Relaxed structures from a DFT study of interstitial O in a stack of monoclinic HfO2(001) between Ti3AlC(001) electrodes

They can include metastable forms and reference structures, such as a clean host or a free molecule. Learned potentials proposed many of the starting structures, and made any amorphous part.

A periodic cell (Al24C16Hf60O121Ti56), relaxed in HSE06:
277
Lattice="11.465 0 0 0.1213 11.555 0 -0.1703 -0.0264 27.0617" pbc="T T T"
Al 5.272 0.046 0.032
Ti 5.622 3.123 0.021
Ti 11.268 8.73 -0.003
Al 8.406 8.857 0.035
Al 11.009 0.021 0.053
Ti 2.604 6.071 0.063
Al 8.296 3.12 0.244
Al 5.46 5.796 0.233
Al 2.546 8.807 0.205
Ti 1.085 1.591 1.833
Ti 6.88 10.241 1.841
Ti 3.932 1.577 1.864
Ti 1.124 4.431 1.897
C 2.476 0.138 1.985
C 8.217 0.11 2.036
Ti 6.791 1.556 2.024
Ti 3.931 4.404 2.03
Ti 9.741 7.316 1.956
Ti 6.917 7.381 1.972
C 5.444 8.784 2.013
C 11.181 8.781 2.039
Ti 4.049 10.247 2.028
Ti 9.73 10.211 1.991
Ti 9.687 1.542 2.066
C 5.391 3.01 2.109
C 11.121 3.003 2.076
Ti 9.746 4.484 2.139
C 2.556 5.887 2.112
C 8.295 5.897 2.089
Ti 1.098 7.29 2.076
Ti 4.036 7.298 2.134
Ti 1.151 10.245 2.094
Ti 6.837 4.472 2.234
Ti 8.145 0.042 4.103
Al 5.364 0.125 4.113
Al 11.096 0.149 4.088
Ti 2.561 0.236 4.073
Al 2.529 2.993 4.136
Ti 11.087 8.72 4.1
Al 2.601 8.767 4.101
Al 8.307 8.774 4.112
Ti 5.56 8.871 4.095
Ti 5.297 2.918 4.187
Al 8.272 2.986 4.169
Ti 11.255 3.049 4.163
Ti 2.482 5.745 4.17
Al 5.43 5.898 4.178
Al 11.164 5.886 4.169
Ti 8.364 5.988 4.219
Ti 1.163 10.243 6.001
Ti 9.702 1.534 6.143
Ti 4.026 7.335 6.135
Ti 9.723 10.179 6.139
C 2.502 0.122 6.161
C 8.237 0.111 6.187
Ti 6.872 4.435 6.208
C 2.567 5.894 6.244
Ti 1.115 7.305 6.232
C 5.467 8.785 6.162
C 11.189 8.78 6.177
Ti 4.093 10.28 6.183
Ti 6.769 1.491 6.295
Ti 1.126 1.608 6.294
C 5.421 2.988 6.285
C 11.127 3.01 6.252
Ti 3.935 4.395 6.289
Ti 9.757 4.491 6.281
Ti 6.943 7.391 6.294
Ti 3.965 1.541 6.402
C 8.291 5.903 6.391
Ti 9.745 7.339 6.401
Ti 6.893 10.24 6.361
Ti 1.111 4.456 6.501
Al 11.071 -0.004 8.039
Al 2.602 8.88 7.958
Al 8.302 2.91 8.055
Al 5.459 5.884 8.084
Ti 5.402 8.625 8.239
Ti 8.321 0.158 8.303
Al 2.584 3.025 8.279
Al 11.128 5.963 8.292
Ti 2.713 6.186 8.323
Ti 11.365 8.905 8.281
Al 8.436 8.951 8.341
Ti 2.415 11.53 8.26
Al 5.332 0.056 8.359
Ti 11.134 2.694 8.354
Ti 5.312 3.252 8.358
Ti 8.393 5.482 8.577
O 3.535 3.24 9.915
O 10.16 5.825 9.921
O 2.434 0.715 9.996
O 0.024 8.083 9.989
O 8.094 0.965 10.055
O 5.73 8.25 10.092
O 0.259 2.445 10.275
O 2.649 6.653 10.342
O 5.26 11.436 10.297
O 7.56 4.769 10.594
Hf 1.851 8.448 10.827
Hf 10.895 4.165 10.936
Hf 6.442 6.415 10.899
Hf 4.035 1.53 10.983
Hf 7.759 2.767 11.142
Hf 8.906 10.884 11.164
Hf 0.827 0.65 11.27
Hf 3.203 4.922 11.279
Hf 10.141 7.45 11.416
Hf 5.452 9.719 11.415
O 5.791 2.495 11.462
O 10.336 0.468 11.636
O 8.112 7.315 11.614
O 1.206 4.721 11.661
O 3.497 9.362 11.668
O 10.13 9.451 11.764
O 5.105 5.349 12.111
O 9.612 3.128 12.165
O 7.369 10.011 12.298
O 2.755 0.791 12.426
O 0.633 7.634 12.366
O 1.235 10.245 12.391
O 8.054 0.912 12.617
O 3.528 3.181 12.55
O 10.406 5.55 12.555
O 5.813 7.822 12.618
O 0.491 1.656 13.08
O 7.384 3.693 13.113
O 2.863 6.047 13.098
O 5.086 10.811 13.16
Hf 9.929 1.292 13.495
Hf 5.41 3.525 13.458
Hf 0.825 5.861 13.541
Hf 3.038 10.454 13.491
O 9.752 7.936 13.577
Hf 7.729 8.123 13.557
Hf 11.328 9.2 13.779
Hf 9.06 4.549 13.885
Hf 4.524 6.848 13.923
Hf 6.883 11.484 13.941
Hf 2.231 2.245 13.989
O 5.747 1.69 14.241
O 7.922 6.197 14.196
O 10.422 10.984 14.22
O 1.279 4.037 14.325
O 3.555 8.62 14.274
O 9.992 2.888 14.863
O 5.399 5.13 14.855
O 0.895 7.465 14.922
O 7.789 9.78 14.903
O 3.077 0.512 14.963
O 1.626 10.054 15.105
O 8.433 0.826 15.183
O 3.884 3.1 15.181
O 10.775 5.43 15.159
O 6.237 7.735 15.206
O 1.161 1.943 15.79
O 8.087 4.257 15.765
O 3.537 6.576 15.801
O 10.516 8.975 15.81
O 5.896 11.2 15.806
Hf 4.762 1.405 16.131
Hf 0.201 3.753 16.122
Hf 7.1 6.019 16.127
Hf 2.524 8.351 16.103
Hf 9.456 10.675 16.122
Hf 8.513 2.432 16.54
Hf 10.855 7.101 16.5
Hf 1.613 0.104 16.558
Hf 3.94 4.728 16.552
Hf 6.286 9.355 16.57
O 6.497 2.173 16.896
O 1.939 4.482 16.91
O 8.831 6.803 16.871
O 4.271 9.11 16.905
O 11.184 11.438 16.889
O 10.396 2.72 17.491
O 5.837 5.021 17.522
O 1.283 7.331 17.529
O 8.189 9.654 17.535
O 3.515 0.393 17.553
O 8.799 0.558 17.784
O 4.23 2.847 17.781
O 11.14 5.186 17.789
O 6.583 7.481 17.816
O 2.011 9.794 17.803
O 1.253 1.094 18.414
O 8.139 3.472 18.377
O 3.593 5.7 18.439
O 10.486 8.068 18.378
O 5.92 10.337 18.428
Hf 10.702 0.848 18.729
Hf 6.134 3.155 18.733
Hf 1.576 5.463 18.747
Hf 8.483 7.789 18.76
Hf 3.917 10.077 18.765
Hf 2.984 1.823 19.182
Hf 9.866 4.179 19.156
Hf 5.324 6.474 19.198
Hf 0.743 8.753 19.181
Hf 7.664 11.087 19.177
O 6.604 1.339 19.54
O 1.98 3.593 19.511
O 9.002 6.015 19.641
O 4.329 8.241 19.553
O 11.304 10.576 19.576
O 10.75 2.497 20.061
O 1.646 7.088 20.139
O 3.866 0.143 20.163
O 6.252 4.781 20.175
O 8.555 9.408 20.162
O 9.236 0.412 20.372
O 4.679 2.741 20.364
O 0.117 5.034 20.447
O 7.006 7.358 20.425
O 2.443 9.647 20.528
O 8.788 3.859 20.967
O 11.132 8.423 21.008
O 6.626 10.809 21.012
O 1.942 1.5 21.079
O 4.346 6.182 21.067
Hf 5.522 1.016 21.344
Hf 0.994 3.319 21.339
Hf 7.91 5.661 21.433
Hf 3.381 7.948 21.428
Hf 10.272 10.286 21.381
Hf 9.218 2.047 21.723
Hf 4.846 4.334 21.808
Hf 0.218 6.646 21.816
Hf 7.081 9.006 21.835
Hf 2.47 11.243 21.902
O 2.795 3.961 22.131
O 7.264 1.649 22.247
O 5.067 8.742 22.233
O 0.499 10.928 22.34
O 9.721 5.992 22.513
O 11.098 2.343 22.557
O 2.087 6.862 22.678
O 4.231 0.04 22.793
O 6.674 4.662 22.841
O 9.047 9.24 22.771
O 9.552 0.233 22.947
O 5.023 2.464 22.92
O 7.418 7.209 22.974
O 0.542 4.746 23.143
O 2.823 9.341 23.304
O 8.843 3.136 23.597
O 11.313 7.78 23.599
O 4.434 5.34 23.675
O 6.763 10.098 23.678
O 1.936 0.73 23.835
Hf -0.07 0.819 23.941
Hf 2.488 4.9 23.933
Hf 9.299 7.425 24.034
Hf 6.959 2.546 24.114
Hf 4.779 9.788 24.114
Hf 3.759 1.592 24.341
Hf 10.35 4.185 24.29
Hf 6.144 6.202 24.442
Hf 8.63 10.688 24.403
Hf 1.588 8.136 24.501
O 5.359 8.019 24.924
O 7.623 0.822 25
O 2.655 3.225 25.03
O 8.171 6.041 25.047
O 11.156 2.547 25.098
O 2.284 6.421 25.204
O 5.346 2.36 25.342
O 10.614 11.209 25.301
O 8.96 8.864 25.399
O 4.277 11.451 25.425
Ti 7.915 0.416 27.036
Al 2.414 3.038 26.969
Ti 10.874 3.021 26.995
Ti 8.002 5.703 26.997
Al 10.91 5.823 26.967
Ti 5.179 8.473 26.967
Ti 2.551 11.42 26.966
